Relaxed structures: amorphous Si36Ta34Ti20Zr10 oxide

A learned potential made each cell by melting and quenching, and DFT then relaxed it at 0 K.

A cell of the glass, with its volume free (O67Si11Ta10Ti7Zr3), relaxed in r2SCAN+rVV10:
98
Lattice="11.0771 0 0 0 11.0771 0 0 0 11.0771" pbc="T T T"
Ti 4.832 3.132 0.047
O 8.059 1.098 0.143
O 6.754 3.419 0.202
O 0.921 3.531 0.265
Ta 6.141 8.424 0.271
O 5.056 5.102 0.635
O 4.397 7.658 0.565
O 2.358 5.96 0.794
O 3.304 2.701 0.946
Ti 7.079 5.195 0.946
Si 3.918 6.198 1.085
Ta 9.001 10.67 1.233
O 7.053 7.136 1.332
O 3.496 10.89 1.389
O 5.607 1.765 1.474
Si 1.774 2.867 1.452
Ta 7.528 2.243 1.653
O 1.225 1.437 1.998
O 8.25 4.079 1.989
O 1.618 8.6 1.988
Ta 1.699 10.483 2.024
Ti 5.311 11.062 2.031
O 9.391 1.419 2.162
O 5.898 9.233 2.197
O 8.661 9.132 2.258
O 7.256 0.264 2.391
Zr 1.469 6.664 2.509
O 10.781 10.513 2.455
O 1.73 3.874 2.781
O 3.831 6.175 2.757
O 6.271 5.163 2.87
O 10.648 6.28 2.954
Ta 7.284 8.513 3.458
O 7.034 2.482 3.602
O 4.922 0.382 3.748
Ta 10.445 0.839 3.849
O 2.318 10.722 3.765
Ti 7.494 4.235 4.003
O 8.361 7.051 4.031
Si 1.715 3.135 4.262
Ta 5.11 5.944 4.27
Si 9.714 6.166 4.268
O 5.716 7.643 4.319
O 3.028 2.199 4.437
O 0.302 2.346 4.438
O 9.187 4.639 4.498
O 1.786 6.774 4.454
O 8.873 0.866 4.711
Zr 6.788 0.729 4.82
O 7.298 9.798 4.756
Ti 3.407 0.482 5.065
O 6.362 4.877 5.286
O 0.074 10.726 5.281
O 1.647 4.271 5.394
O 3.802 5.757 5.62
Si 2.19 5.784 5.651
O 10.363 6.662 5.657
O 4.988 0.19 6.138
O 7.04 2.088 6.235
O 2.904 9.853 6.208
O 2.03 1.082 6.543
Ta 1.12 10.291 6.753
O 1.516 6.237 7.047
Si 0.068 6.984 7.027
O 5.398 8.125 7.115
O 0.411 8.563 7.074
O 3.681 3.531 7.228
Ti 4.72 9.798 7.354
O 8.583 3.829 7.641
Si 7.38 2.722 7.658
Ti 2.291 2.476 7.79
O 7.438 6.365 7.858
O 6.143 3.572 8.248
O 4.853 5.843 8.221
Si 5.981 7.005 8.151
Si 4.686 4.242 8.28
O 10.23 6.479 8.274
O 6.232 10.366 8.351
O 0.489 10.824 8.484
O 0.936 3.404 8.563
O 7.715 1.524 8.707
Ta 8.816 5.322 8.8
O 3.617 9.873 8.798
O 2.728 1.496 9.175
O 6.135 7.746 9.605
O 4.019 3.874 9.713
Ta 6.782 0.284 9.826
O 9.928 4.18 9.912
Si 0.213 0.109 10.037
O 5.24 1.448 10.03
Si 0.123 3.211 9.966
O 10.815 1.638 10.102
Zr 3.528 0.064 10.299
O 7.884 5.648 10.431
O 10.152 10.345 10.824
O 7.66 9.779 10.944
O 1.536 10.792 10.945
O 5.357 10.309 11.011

A cell of the glass, with its volume free (O70Si11Ta12Ti6Zr3), relaxed in r2SCAN+rVV10:
102
Lattice="11.1593 0 0 0 11.1593 0 0 0 11.1593" pbc="T T T"
Ta 10.36 7.213 0.067
O 8.742 6.351 0.22
Si 4.772 1.173 0.333
O 2.995 7.212 0.359
Ti 4.304 3.941 0.586
O 9.591 10.834 0.605
O 5.909 0.124 0.668
O 0.791 1.367 0.686
O 0.445 5.846 0.708
O 3.357 0.493 0.77
Si 5.654 8.319 0.893
Si 0.212 4.294 0.996
Ti 7.573 10.844 1.104
O 5.002 2.465 1.317
O 6.766 4.634 1.319
O 7.778 1.628 1.397
O 9.882 3.957 1.495
Ti 10.847 0.274 1.661
Ta 8.123 3.361 1.743
O 10.688 8.054 1.76
O 6.733 9.14 1.82
O 3.788 5.035 1.914
O 1.279 10.155 1.859
Ti 3.288 6.768 2.033
O 1.214 3.734 2.118
O 4.837 7.7 2.185
Ta 2.795 0.018 2.549
O 9.944 1.372 2.896
O 1.975 7.521 3.107
O 4.329 10.366 3.072
O 7.851 10.833 3.134
O 10.346 10.222 3.224
O 2.429 1.659 3.268
Ta 0.544 8.753 3.255
O 8.03 3.651 3.619
Si 9.257 0.143 3.822
Zr 6.081 9.535 3.852
Ta 1.182 3.102 3.993
O 10.782 4.113 4.284
O 1.744 10.213 4.336
O 9.284 6.302 4.607
O 4.853 8.205 4.915
O 10.968 8.288 4.89
O 5.995 11.141 5.037
O 0.528 1.703 5.079
O 2.363 3.977 5.118
Ta 8.998 4.421 5.064
O 7.506 8.903 5.242
O 9.382 0.245 5.418
O 3.541 0.133 5.921
Si 2.239 10.361 5.899
O 9.284 2.862 6.11
O 7.55 5.067 6.178
Ta 10.03 7.137 6.152
Si 5.099 11.152 6.361
O 3.329 6.083 6.457
O 2.625 8.904 6.473
Zr 10.49 1.435 6.61
Ta 4.14 7.733 6.575
O 10.209 5.31 6.771
Ti 2.417 4.384 6.949
Ti 7.194 8.806 6.938
O 1.235 11.087 7.04
O 6.048 7.111 7.146
O 5.379 9.7 7.138
O 8.648 7.642 7.246
O 5.336 1.321 7.259
O 0.794 3.255 7.252
Si 6.649 5.572 7.401
O 0.353 7.62 7.359
O 5.443 4.525 7.538
O 3.365 3.237 7.882
O 8.125 10.061 7.989
O 1.518 5.445 8.349
Ta 5.197 2.792 8.414
O 7.106 2.79 8.529
Zr 10.79 4.25 8.454
O 3.83 7.776 8.648
O 9.717 2.567 8.657
Si 0.721 6.837 8.695
Si 1.164 11.154 8.718
O 7.435 5.649 8.844
O 10.705 11.071 8.825
O 1.568 1.465 9.314
O 10.548 6.136 9.401
O 2.192 10.125 9.416
Si 8.321 2.457 9.507
Ta 8.971 10.288 9.636
O 1.241 7.726 9.925
O 8.28 0.938 10.006
O 4.835 1.687 9.956
Ta 3.081 8.542 10.087
O 9.986 8.703 10.101
O 5.375 4.429 10.264
O 0.384 3.562 10.616
Si 1.486 2.29 10.705
O 8.231 3.631 10.661
Ta 7.062 5.457 10.705
O 7.594 9.679 10.751
O 2.828 3.133 11.02
O 6.193 7.076 11.146
O 4.622 9.137 11.073

A cell of the glass, with its volume free (O67Si12Ta10Ti6Zr3), relaxed in r2SCAN+rVV10:
98
Lattice="11.1514 0 0 0 11.1514 0 0 0 11.1514" pbc="T T T"
O 2.504 2.799 0.009
Si 6.993 4.767 0.219
O 2.687 7.746 0.292
O 5.425 10.108 0.256
O 0.948 0.638 0.418
O 5.517 4.223 0.503
O 9.875 9.872 0.586
O 1.095 5.526 0.715
Si 1.892 1.774 1.048
O 7.8 5.091 1.579
O 6.962 0.373 1.785
O 3.146 1.025 1.788
Si 2.637 8.141 1.858
O 10.221 4.254 2.01
Ta 9.451 8.695 1.959
O 7.643 8.78 1.956
O 0.974 2.701 2.119
O 9.736 6.827 2.147
Ti 1.845 4.823 2.23
O 4.057 8.833 2.219
O 1.373 9.052 2.338
Zr 5.826 9.761 2.277
O 3.47 4.145 2.37
O 9.432 1.769 2.458
Si 9.112 5.344 2.473
O 2.531 6.701 2.698
Si 10.604 2.877 2.785
Ta 7.664 1.384 3.103
O 6.354 2.759 3.17
O 5.618 5.687 3.488
O 10.022 9.603 3.457
O 1.224 0.467 3.559
Ta 3.123 0.7 3.644
O 4.873 10.946 3.644
Ta 4.891 3.883 3.887
O 1.165 5.049 3.906
O 8.806 5.095 4.043
O 6.007 8.522 4.042
Ti 0.862 9.869 4.059
O 3.563 2.354 4.249
O 7.809 11.141 4.303
O 10.561 3.094 4.363
Si 5.568 6.974 4.45
Ta 2.343 6.317 4.735
O 0.962 7.941 4.748
O 2.776 10.109 4.7
O 4.005 7.47 4.761
O 3.572 4.941 5.062
Ti 4.454 9.425 5.082
Zr 9.168 10.132 5.504
O 5.545 3.48 5.556
Ta 9.381 4.072 5.638
O 11.098 10.395 5.563
O 8.369 2.346 5.698
O 6.323 6.694 5.819
O 9.275 8.182 5.776
Ti 10.925 7.536 6.132
O 5.564 10.478 6.072
O 10.445 5.705 6.241
O 1.612 6.254 6.488
O 7.94 4.783 6.672
O 3.79 8.854 6.792
O 3.882 1.344 6.902
O 10.64 3.398 6.999
O 8.51 0.028 7.074
Si 7.974 1.556 7.071
Si 6.738 5.773 7.086
Si 5.151 0.441 7.172
Zr 4.328 3.401 7.242
O 6.366 1.501 7.327
O 2.36 3.797 7.393
Ta 0.766 4.717 7.414
O 0.256 8.472 7.581
O 5.461 5.055 7.73
O 7.358 6.886 8.126
O 8.51 2.368 8.367
Ta 3.659 8.696 8.58
O 5.052 10.653 8.579
O 2.751 7.152 8.71
Si 0.621 9.14 9.003
O 0.559 5.334 9.131
O 2.162 9.751 9.056
O 4.608 2.928 9.198
O 10.837 10.451 9.252
O 5.39 8.198 9.427
Si 6.858 7.421 9.54
Si 8.228 2.156 9.933
O 7.662 8.831 9.936
Ta 6.399 10.287 9.925
O 7.223 0.816 10.054
O 0.456 7.95 10.085
O 3.258 5.26 10.212
Ta 1.717 6.436 10.349
O 7.757 3.557 10.571
O 6.948 6.224 10.607
O 9.565 1.623 10.673
Ti 4.034 3.736 10.653
Ti 10.566 0.131 10.808

A cell of the glass, with its volume free (O67Si11Ta10Ti6Zr4), relaxed in r2SCAN+rVV10:
98
Lattice="10.9144 0 0 0 10.9144 0 0 0 10.9144" pbc="T T T"
Si 10.614 4.936 0.004
O 7.12 7.306 0.076
Ti 0.501 1.607 0.234
O 1.243 8.321 0.521
O 9.628 8.674 0.45
O 4.437 10.758 0.545
O 0.41 10.782 0.708
O 9.705 1.73 1.043
O 4.506 8.001 1.037
Ti 7.564 5.367 1.105
Ti 3.037 9.216 1.216
Si 10.903 9.268 1.18
Si 6.119 7.78 1.259
Ti 3.353 1.262 1.402
O 1.693 2.616 1.459
O 0.296 4.819 1.506
O 2.892 5.237 1.651
O 7.605 3.648 1.814
O 5.884 6.251 1.911
Si 1.71 4.181 2.022
O 6.729 8.944 2.132
O 2.66 10.68 2.202
O 4.413 2.355 2.26
Ta 8.533 2.122 2.357
O 8.441 6.083 2.524
O 2.633 7.991 2.542
O 7.524 0.626 2.643
Ta 4.02 6.435 2.808
O 0.177 9.203 2.758
O 1.839 3.91 3.602
O 8.687 8.46 3.676
O 9.729 2.518 3.762
O 4.598 4.926 3.758
Si 9.061 6.893 3.812
Ta 7.35 9.845 3.783
O 10.664 6.635 3.87
O 5.45 10.336 3.934
O 4.752 7.64 4.099
Zr 1.144 8.095 4.105
Zr 4.269 3.032 4.244
O 2.882 1.493 4.275
O 2.417 6.377 4.322
O 8.688 10.912 4.835
O 2.751 9.356 4.913
O 0.51 0.105 5.126
O 8.39 6.423 5.219
Si 9.67 3.156 5.253
Ta 1.749 4.88 5.302
Ta 4.895 9.101 5.32
Ta 2.419 0.243 5.484
O 5.549 2.233 5.516
O 8.266 3.825 5.514
O 6.776 8.968 5.465
O 10.911 4.132 5.564
Si 9.937 0.261 5.766
O 3.128 3.829 5.867
O 0.329 8.268 5.995
O 4.258 10.856 6.246
O 9.903 1.859 6.317
Ta 8.118 5.408 6.791
O 1.746 5.948 6.979
O 4.498 8.212 7.044
Ti 5.388 1.363 7.093
O 9.964 10.285 7.134
O 2.179 1.182 7.172
O 6.374 4.968 7.218
Si 0.072 9.044 7.34
O 6.866 0.399 7.442
O 9.239 4.283 7.892
O 1.512 9.643 7.972
O 8.397 6.779 8.067
O 1.152 3.542 8.188
O 5.46 2.749 8.291
Zr 10.115 2.643 8.425
Ta 1.97 5.09 8.613
Si 4.519 7.803 8.59
O 10.705 8.155 8.715
O 4.228 0.463 8.801
Si 7.663 0.182 8.868
Ta 2.245 0.424 8.906
Ta 5.548 4.565 8.938
O 8.707 1.395 9.003
O 5.351 6.504 8.959
O 2.943 7.317 9.046
O 8.181 9.577 9.034
O 3.63 4.512 9.245
O 0.443 1.081 9.298
O 5.097 9.031 9.5
Ti 1.516 8.308 9.584
Zr 8.676 7.84 9.756
O 0.774 5.788 9.965
Si 5.085 10.586 9.976
O 6.545 0.327 10.056
O 2.556 9.75 10.119
O 10.618 3.395 10.348
O 6.589 4.555 10.444
O 2.505 1.449 10.532
O 9.172 5.661 10.858

A cell of the glass, with its volume free (O70Si11Ta12Ti6Zr3), relaxed in r2SCAN+rVV10:
102
Lattice="11.1145 0 0 0 11.1145 0 0 0 11.1145" pbc="T T T"
Si 6.131 2.915 0.094
O 11.02 9.278 0.109
Ti 3.135 0.125 0.396
Zr 11.073 2.068 0.46
O 4.563 2.745 0.479
Si 9.638 10.011 0.539
Ti 1.43 8.383 0.553
O 1.518 0.802 0.689
Ta 7.375 7.75 0.918
O 1.006 3.848 1.142
O 9.016 3.814 1.19
O 0.326 6.796 1.314
O 10.05 0.246 1.361
O 5.666 8.86 1.389
O 8.769 8.896 1.415
O 6.649 2.704 1.639
O 4.15 0.214 1.992
O 2.088 8.723 2.199
Si 8.078 3.14 2.347
O 6.957 6.528 2.327
Ti 4.59 2.532 2.451
O 11.092 2.228 2.627
O 2.802 2.523 2.809
O 8.572 1.728 2.926
Si 0.026 6.62 2.923
Ta 4.898 9.804 2.967
Ta 1.265 3.514 3.189
O 4.753 4.19 3.248
O 1.032 5.409 3.273
O 9.641 6.072 3.286
Ta 10.045 0.594 3.457
O 7.717 4.152 3.542
O 0.712 10.912 3.494
O 4.774 8.022 3.654
O 0.216 7.967 3.799
O 5.317 1.749 3.903
Ta 7.903 6.037 3.971
Ta 1.64 9.387 4.025
O 6.313 10.531 3.956
O 3.398 10.107 4.142
O 9.249 10.137 4.06
O 7.87 7.887 4.367
O 2.679 4.362 4.821
Si 4.303 4.499 4.768
Si 6.112 0.796 4.9
O 0.573 3.261 4.973
O 2.539 7.627 5.038
Si 4.169 7.505 5.069
O 10.06 1.371 5.187
O 4.717 5.987 5.187
O 7.48 1.435 5.422
Ta 8.978 8.889 5.588
O 4.804 3.519 5.942
O 7.634 5.675 5.906
O 1.101 9.594 5.899
Si 1.458 4.204 5.958
Si 8.858 1.984 6.071
O 5.285 0.248 6.168
O 8.995 3.589 6.175
O 10.118 7.616 6.241
O 0.77 5.574 6.337
O 4.76 8.328 6.304
Zr 1.047 7.544 6.618
O 9.791 10.34 6.663
O 7.584 8.96 6.812
Si 8.002 4.554 7.034
Zr 5.823 9.728 7.148
O 2.074 3.475 7.259
Si 5.14 3.648 7.523
O 6.745 3.636 7.546
O 1.625 0.742 7.619
O 8.885 1.565 7.618
Ta 0.213 10.468 7.676
O 2.586 6.974 7.846
O 4.581 4.997 8.237
O 4.47 2.377 8.327
O 0.612 8.788 8.292
O 6.853 0.092 8.482
O 8.6 4.976 8.509
Ta 2.314 2.142 8.619
O 4.74 9.834 8.843
O 10.405 0.177 9.121
Ta 3.363 6.099 9.232
Ta 8.522 0.886 9.325
Ti 5.265 0.642 9.392
O 3.301 0.892 9.787
O 0.944 2.4 9.796
O 2.404 4.606 9.974
O 6.671 1.766 10.174
O 4.477 7.224 10.215
O 9.249 2.402 10.273
O 10.633 4.933 10.279
O 6.739 8.358 10.34
Ta 8.708 4.663 10.415
Ti 5.019 8.985 10.522
O 6.797 4.254 10.619
O 1.92 6.944 10.561
O 8.552 10.519 10.569
O 5.21 10.913 10.956
Ti 1.027 5.307 11.095
O 8.392 6.383 11.108
O 2.987 9.46 11.051

A cell of the glass, with its volume free (O69Si12Ta10Ti7Zr3), relaxed in r2SCAN+rVV10:
101
Lattice="11.2813 0 0 0 11.2813 0 0 0 11.2813" pbc="T T T"
Ta 4.346 2.019 0.34
O 7.306 4.604 0.275
O 1.952 7.767 0.293
O 8.542 7.397 0.433
Ta 0.623 9.144 0.477
O 10.095 10.219 0.695
O 9.595 1.57 0.916
Ta 6.992 6.302 0.882
Ti 8.41 3.254 1.12
O 9.892 4.261 1.15
O 1.178 3.346 1.172
O 5.788 1.205 1.307
Ta 10.199 6.307 1.637
O 1.358 10.403 1.639
Si 9.593 0.124 1.7
O 10.91 8.017 1.696
O 8.009 11.044 1.86
O 3.562 2.641 1.977
Si 2.047 2.886 2.485
O 6.009 6.086 2.458
O 8.484 6.125 2.513
O 7.705 3.526 2.727
Ta 6.419 0.148 2.851
O 0.103 5.725 2.921
O 5.158 10.065 2.948
O 10.462 0.081 3.034
O 1.475 1.521 3.115
Ta 1.081 10.982 3.446
O 1.992 3.99 3.652
O 0.877 8.989 3.813
Zr 7.193 5.233 3.938
O 2.91 10.626 3.984
O 5.859 1.5 4.052
O 4.023 8.084 4.184
Si 4.18 9.69 4.231
O 7.349 10.604 4.344
Ti 1.083 5.308 4.467
O 9.504 9.091 4.585
O 5.277 5.901 5.243
O 2.552 6.153 5.169
Ti 11.157 8.778 5.211
O 6.535 3.792 5.254
O 8.665 5.644 5.327
Si 3.978 6.902 5.308
O 11.074 6.91 5.285
Si 8.232 9.725 5.343
Si 6.329 2.199 5.429
O 0.45 10.89 5.4
O 11.152 4.505 5.615
O 4.789 10.039 5.739
O 7.769 1.63 5.869
Si 10.137 5.735 5.994
O 7.394 8.473 5.983
O 2.646 0.929 6.293
O 5.148 2.249 6.564
O 8.775 10.625 6.599
Si 1.546 11.037 6.591
O 2.304 9.573 6.67
O 4.057 7.576 6.807
Si 8.269 0.768 7.146
Zr 5.613 4.648 7.065
O 10.999 8.841 7.213
Ti 4.032 9.359 7.249
Ti 3.819 1.34 7.621
O 10.175 6.122 7.604
O 6.7 6.179 7.723
Ti 7.257 7.828 7.665
O 0.861 0.088 8.009
O 9.343 1.617 8.048
O 6.957 0.607 8.098
O 6.848 3.568 8.187
O 3.995 4.412 8.208
O 3.719 10.955 8.399
O 5.831 8.736 8.455
Ta 10.854 7.667 8.551
O 2.645 2.014 8.762
O 8.69 8.16 8.804
O 1.445 7.459 8.976
Ti 6.743 2.095 9.16
Ta 1.815 0.45 9.652
Si 3.32 4.586 9.677
O 5.134 1.734 9.788
O 1.703 4.295 9.786
O 9.025 11.037 9.827
Ta 9.694 1.498 9.941
O 10.259 3.415 9.895
O 3.871 8.629 9.956
O 3.439 6.143 10.069
Si 2.641 7.523 10.126
Si 5.507 8.52 10.08
O 1.529 9.973 10.246
O 10.625 8.542 10.262
O 0.288 1.236 10.404
O 7.956 2.254 10.562
Zr 8.637 9.257 10.654
O 5.888 7.089 10.805
O 6.585 9.507 10.783
O 4.063 3.777 10.871
Ta 0.266 4.147 10.993
O 3.027 0.819 11.198
O 11.122 5.967 11.163
